Relaxed structures from a DFT study of the reaction C2H2(g) → C2H2* (addition to dangling bonds; one C atom bonds to each site) at neighbouring atoms of two dimers in one row (bare Ge and bare Ge) on clean Ge(001)-2×1

They can include metastable forms and reference structures, such as a clean host or a free molecule. Learned potentials proposed many of the starting structures, and made any amorphous part.

A slab (C2Ge112H34), relaxed in r2SCAN+rVV10 with the first 64 atoms held:
148
Lattice="16.001 0 0 0 16.001 0 0 0 25" pbc="T T F"
H 2 0.829 6
H 6 0.829 6
H 10.001 0.829 6
H 14.001 0.829 6
H 2 3.171 6
H 6 3.171 6
H 10.001 3.171 6
H 14.001 3.171 6
H 2 4.829 6
H 6 4.829 6
H 10.001 4.829 6
H 14.001 4.829 6
H 2 7.171 6
H 6 7.171 6
H 10.001 7.171 6
H 14.001 7.171 6
H 2 8.83 6
H 6 8.83 6
H 10.001 8.83 6
H 14.001 8.83 6
H 2 11.172 6
H 6 11.172 6
H 10.001 11.172 6
H 14.001 11.172 6
H 2 12.83 6
H 6 12.83 6
H 10.001 12.83 6
H 14.001 12.83 6
H 2 15.172 6
H 6 15.172 6
H 10.001 15.172 6
H 14.001 15.172 6
Ge 2 2 7
Ge 6 2 7
Ge 10.001 2 7
Ge 14.001 2 7
Ge 2 6 7
Ge 6 6 7
Ge 10.001 6 7
Ge 14.001 6 7
Ge 2 10.001 7
Ge 6 10.001 7
Ge 10.001 10.001 7
Ge 14.001 10.001 7
Ge 2 14.001 7
Ge 6 14.001 7
Ge 10.001 14.001 7
Ge 14.001 14.001 7
Ge 0 2 8.414
Ge 4 2 8.414
Ge 8.001 2 8.414
Ge 12.001 2 8.414
Ge 0 6 8.414
Ge 4 6 8.414
Ge 8.001 6 8.414
Ge 12.001 6 8.414
Ge 0 10.001 8.414
Ge 4 10.001 8.414
Ge 8.001 10.001 8.414
Ge 12.001 10.001 8.414
Ge 0 14.001 8.414
Ge 4 14.001 8.414
Ge 8.001 14.001 8.414
Ge 12.001 14.001 8.414
Ge 4.065 0 9.824
Ge 7.989 0 9.824
Ge 12.063 0 9.823
Ge 15.986 0 9.825
Ge 4.011 3.999 9.824
Ge 7.941 4.001 9.825
Ge 12.015 3.997 9.822
Ge 15.934 4.001 9.825
Ge 4.063 8.001 9.823
Ge 7.988 8.001 9.823
Ge 12.062 8 9.822
Ge 15.985 8.001 9.825
Ge 4.015 12 9.825
Ge 7.943 12.001 9.825
Ge 12.017 12.003 9.821
Ge 15.936 12.001 9.824
Ge 2.032 0.001 11.143
Ge 10.032 -0.001 11.146
Ge 1.965 4.001 11.144
Ge 9.976 3.999 11.144
Ge 2.032 8.001 11.142
Ge 10.032 7.997 11.142
Ge 1.967 12.001 11.143
Ge 9.978 11.999 11.144
Ge 6.032 0 11.33
Ge 14.028 0.001 11.331
Ge 5.969 3.999 11.325
Ge 13.967 4.004 11.332
Ge 6.03 7.999 11.326
Ge 14.026 8.001 11.329
Ge 5.973 12 11.33
Ge 13.969 12.001 11.33
Ge 1.997 2 12.535
Ge 10 1.998 12.535
Ge 1.994 6.002 12.533
Ge 9.987 5.994 12.524
Ge 1.994 10 12.533
Ge 10 10.002 12.523
Ge 1.997 14.002 12.531
Ge 10 14 12.533
Ge 5.998 2.001 12.79
Ge 13.995 2.002 12.79
Ge 5.995 5.998 12.784
Ge 13.982 6.005 12.795
Ge 6.001 9.998 12.789
Ge 13.986 10.001 12.79
Ge 5.999 14.001 12.791
Ge 13.995 14.002 12.792
Ge 3.912 1.872 14.128
Ge 11.909 1.876 14.132
Ge 0.081 2.13 14.128
Ge 8.084 2.125 14.129
Ge 0.077 5.871 14.125
Ge 8.096 5.87 14.084
Ge 3.911 6.129 14.125
Ge 11.89 6.152 14.131
Ge 3.912 9.873 14.125
Ge 11.897 9.864 14.131
Ge 0.078 10.13 14.125
Ge 8.115 10.136 14.087
Ge 0.083 13.873 14.125
Ge 8.086 13.869 14.128
Ge 3.911 14.133 14.126
Ge 11.908 14.136 14.134
Ge 0.982 0.001 14.914
Ge 3.01 4.001 14.913
Ge 11.004 4.011 14.897
Ge 0.976 8 14.917
Ge 3.01 12.003 14.91
Ge 11.005 12.002 14.906
Ge 8.987 15.998 14.924
Ge 8.891 7.987 15.067
Ge 3.374 0.002 15.741
Ge 11.378 0.005 15.746
Ge 0.619 4.002 15.739
Ge 8.619 4.013 15.71
Ge 3.37 8 15.734
Ge 0.621 12.001 15.737
Ge 8.62 11.992 15.725
Ge 11.377 8.013 15.779
H 6.743 9.263 16.893
C 7.416 8.455 17.072
C 8.152 7.533 17.354
H 8.717 6.701 17.714

A slab (C2Ge112H36), relaxed in r2SCAN+rVV10 with the first 64 atoms held:
150
Lattice="16.001 0 0 0 16.001 0 0 0 25" pbc="T T F"
H 2 0.829 6
H 6 0.829 6
H 10.001 0.829 6
H 14.001 0.829 6
H 2 3.171 6
H 6 3.171 6
H 10.001 3.171 6
H 14.001 3.171 6
H 2 4.829 6
H 6 4.829 6
H 10.001 4.829 6
H 14.001 4.829 6
H 2 7.171 6
H 6 7.171 6
H 10.001 7.171 6
H 14.001 7.171 6
H 2 8.83 6
H 6 8.83 6
H 10.001 8.83 6
H 14.001 8.83 6
H 2 11.172 6
H 6 11.172 6
H 10.001 11.172 6
H 14.001 11.172 6
H 2 12.83 6
H 6 12.83 6
H 10.001 12.83 6
H 14.001 12.83 6
H 2 15.172 6
H 6 15.172 6
H 10.001 15.172 6
H 14.001 15.172 6
Ge 2 2 7
Ge 6 2 7
Ge 10.001 2 7
Ge 14.001 2 7
Ge 2 6 7
Ge 6 6 7
Ge 10.001 6 7
Ge 14.001 6 7
Ge 2 10.001 7
Ge 6 10.001 7
Ge 10.001 10.001 7
Ge 14.001 10.001 7
Ge 2 14.001 7
Ge 6 14.001 7
Ge 10.001 14.001 7
Ge 14.001 14.001 7
Ge 0 2 8.414
Ge 4 2 8.414
Ge 8.001 2 8.414
Ge 12.001 2 8.414
Ge 0 6 8.414
Ge 4 6 8.414
Ge 8.001 6 8.414
Ge 12.001 6 8.414
Ge 0 10.001 8.414
Ge 4 10.001 8.414
Ge 8.001 10.001 8.414
Ge 12.001 10.001 8.414
Ge 0 14.001 8.414
Ge 4 14.001 8.414
Ge 8.001 14.001 8.414
Ge 12.001 14.001 8.414
Ge 7.984 0.001 9.828
Ge 15.976 0.001 9.828
Ge 4.02 4.002 9.833
Ge 7.942 4.002 9.832
Ge 11.998 4.004 9.836
Ge 15.935 4.001 9.824
Ge 4.056 7.992 9.814
Ge 7.985 7.994 9.814
Ge 12.07 7.987 9.808
Ge 15.991 7.999 9.824
Ge 4.012 12.008 9.82
Ge 7.955 12.005 9.818
Ge 12.035 12.015 9.808
Ge 15.944 12.003 9.822
Ge 4.061 15.999 9.829
Ge 12.037 15.994 9.842
Ge 2.025 0.001 11.143
Ge 1.966 3.998 11.144
Ge 2.034 8 11.146
Ge 10.039 7.961 11.109
Ge 1.972 12.002 11.146
Ge 10 12.037 11.117
Ge 9.958 4.02 11.185
Ge 10 15.975 11.189
Ge 5.981 4.008 11.349
Ge 13.964 3.999 11.33
Ge 6.02 7.973 11.307
Ge 14.029 8.001 11.318
Ge 5.978 12.019 11.305
Ge 13.982 12.013 11.325
Ge 6.033 15.998 11.339
Ge 14.015 15.997 11.338
Ge 10.088 9.995 12.379
Ge 1.996 2 12.536
Ge 1.991 5.999 12.533
Ge 2.02 10.001 12.536
Ge 1.992 14.003 12.533
Ge 9.99 1.999 12.552
Ge 9.934 6.022 12.582
Ge 9.988 13.976 12.596
Ge 5.995 9.998 12.702
Ge 5.996 1.998 12.802
Ge 13.996 2.003 12.795
Ge 6.013 6.004 12.828
Ge 14.004 6.005 12.786
Ge 14.028 10 12.766
Ge 5.998 13.995 12.809
Ge 13.98 14.005 12.809
Ge 8.172 9.989 13.816
Ge 11.905 10.008 14.015
Ge 3.906 1.872 14.134
Ge 11.911 1.865 14.145
Ge 0.083 2.126 14.131
Ge 0.084 5.87 14.137
Ge 11.898 6.043 14.106
Ge 3.905 6.13 14.125
Ge 3.949 9.872 14.118
Ge 0.1 10.129 14.122
Ge 0.079 13.866 14.128
Ge 3.903 14.134 14.127
Ge 11.88 14.1 14.14
Ge 8.079 2.135 14.153
Ge 8.082 5.921 14.23
Ge 8.057 13.93 14.231
Ge 3.007 4.002 14.92
Ge 0.994 8.001 14.915
Ge 3.026 11.995 14.908
Ge 0.98 15.995 14.917
Ge 9.038 0.045 14.963
Ge 10.955 3.961 14.955
Ge 8.723 8.067 15.34
Ge 11.225 8.056 15.341
Ge 11.314 12.012 15.283
Ge 8.818 11.808 15.396
Ge 3.371 0 15.746
Ge 0.617 3.995 15.747
Ge 3.389 8.003 15.735
Ge 0.634 11.995 15.739
Ge 8.581 3.994 15.779
Ge 11.422 15.987 15.753
H 6.955 9.613 16.323
C 7.992 9.421 16.61
H 11.822 11.915 16.735
H 11.82 8.075 16.76
C 8.79 10.469 16.897
H 9.819 10.321 17.229

A slab (C2Ge112H34), relaxed in r2SCAN+rVV10 with the first 64 atoms held:
148
Lattice="16.001 0 0 0 16.001 0 0 0 25" pbc="T T F"
H 2 0.829 6
H 6 0.829 6
H 10.001 0.829 6
H 14.001 0.829 6
H 2 3.171 6
H 6 3.171 6
H 10.001 3.171 6
H 14.001 3.171 6
H 2 4.829 6
H 6 4.829 6
H 10.001 4.829 6
H 14.001 4.829 6
H 2 7.171 6
H 6 7.171 6
H 10.001 7.171 6
H 14.001 7.171 6
H 2 8.83 6
H 6 8.83 6
H 10.001 8.83 6
H 14.001 8.83 6
H 2 11.172 6
H 6 11.172 6
H 10.001 11.172 6
H 14.001 11.172 6
H 2 12.83 6
H 6 12.83 6
H 10.001 12.83 6
H 14.001 12.83 6
H 2 15.172 6
H 6 15.172 6
H 10.001 15.172 6
H 14.001 15.172 6
Ge 2 2 7
Ge 6 2 7
Ge 10.001 2 7
Ge 14.001 2 7
Ge 2 6 7
Ge 6 6 7
Ge 10.001 6 7
Ge 14.001 6 7
Ge 2 10.001 7
Ge 6 10.001 7
Ge 10.001 10.001 7
Ge 14.001 10.001 7
Ge 2 14.001 7
Ge 6 14.001 7
Ge 10.001 14.001 7
Ge 14.001 14.001 7
Ge 0 2 8.414
Ge 4 2 8.414
Ge 8.001 2 8.414
Ge 12.001 2 8.414
Ge 0 6 8.414
Ge 4 6 8.414
Ge 8.001 6 8.414
Ge 12.001 6 8.414
Ge 0 10.001 8.414
Ge 4 10.001 8.414
Ge 8.001 10.001 8.414
Ge 12.001 10.001 8.414
Ge 0 14.001 8.414
Ge 4 14.001 8.414
Ge 8.001 14.001 8.414
Ge 12.001 14.001 8.414
Ge 4.06 0.001 9.823
Ge 15.986 0.003 9.821
Ge 4.017 4.005 9.835
Ge 7.937 4.003 9.836
Ge 11.99 4.003 9.843
Ge 15.928 4.003 9.825
Ge 4.055 7.991 9.812
Ge 7.991 7.994 9.822
Ge 12.077 7.987 9.811
Ge 15.992 7.999 9.822
Ge 4.011 12.007 9.817
Ge 7.946 12.005 9.816
Ge 12.04 12.015 9.806
Ge 15.945 12.004 9.82
Ge 7.985 15.992 9.836
Ge 12.047 15.992 9.84
Ge 2.027 0.005 11.143
Ge 1.961 4.002 11.143
Ge 10.052 7.92 11.121
Ge 2.034 7.998 11.143
Ge 1.972 11.999 11.145
Ge 9.999 12.002 11.104
Ge 9.947 4.018 11.196
Ge 10.017 15.967 11.194
Ge 6.024 0.011 11.335
Ge 14.029 0.021 11.325
Ge 13.958 4.018 11.334
Ge 6.014 7.967 11.303
Ge 14.039 7.997 11.319
Ge 5.972 12.017 11.309
Ge 13.982 12.008 11.323
Ge 5.976 4.024 11.352
Ge 10.068 9.971 12.382
Ge 1.992 2.003 12.536
Ge 1.987 6 12.535
Ge 2.01 9.999 12.535
Ge 1.993 14.003 12.525
Ge 9.991 1.984 12.557
Ge 9.932 6.003 12.634
Ge 9.958 13.923 12.605
Ge 5.973 9.987 12.697
Ge 5.988 2.013 12.798
Ge 13.991 2.02 12.791
Ge 6.024 6.017 12.846
Ge 13.97 6.015 12.805
Ge 14.012 10.001 12.764
Ge 5.968 14.009 12.791
Ge 14.021 14.021 12.775
Ge 8.141 9.963 13.814
Ge 11.907 9.863 14.05
Ge 3.9 1.885 14.134
Ge 11.903 1.951 14.133
Ge 0.075 2.142 14.131
Ge 8.062 2.201 14.15
Ge 0.07 5.88 14.126
Ge 3.903 6.141 14.125
Ge 3.935 9.869 14.119
Ge 0.087 10.129 14.115
Ge 0.093 13.88 14.127
Ge 3.891 14.14 14.13
Ge 11.948 14.219 14.132
Ge 11.898 6.209 14.172
Ge 8.017 13.998 14.205
Ge 8.077 6.004 14.277
Ge 11.186 12.044 14.843
Ge 0.978 0.015 14.916
Ge 9.003 0.113 14.946
Ge 3.001 4.017 14.92
Ge 10.99 4.083 14.923
Ge 0.982 8.004 14.915
Ge 3.02 11.995 14.903
Ge 8.726 11.862 15.327
Ge 8.882 8.116 15.372
Ge 3.367 0.011 15.747
Ge 11.394 0.074 15.745
Ge 0.609 4.013 15.743
Ge 3.376 8.007 15.74
Ge 0.627 11.997 15.732
Ge 8.62 4.043 15.766
Ge 11.422 8.091 15.788
H 7.014 9.658 16.31
C 8.059 9.492 16.582
C 8.839 10.564 16.841
H 9.878 10.446 17.157
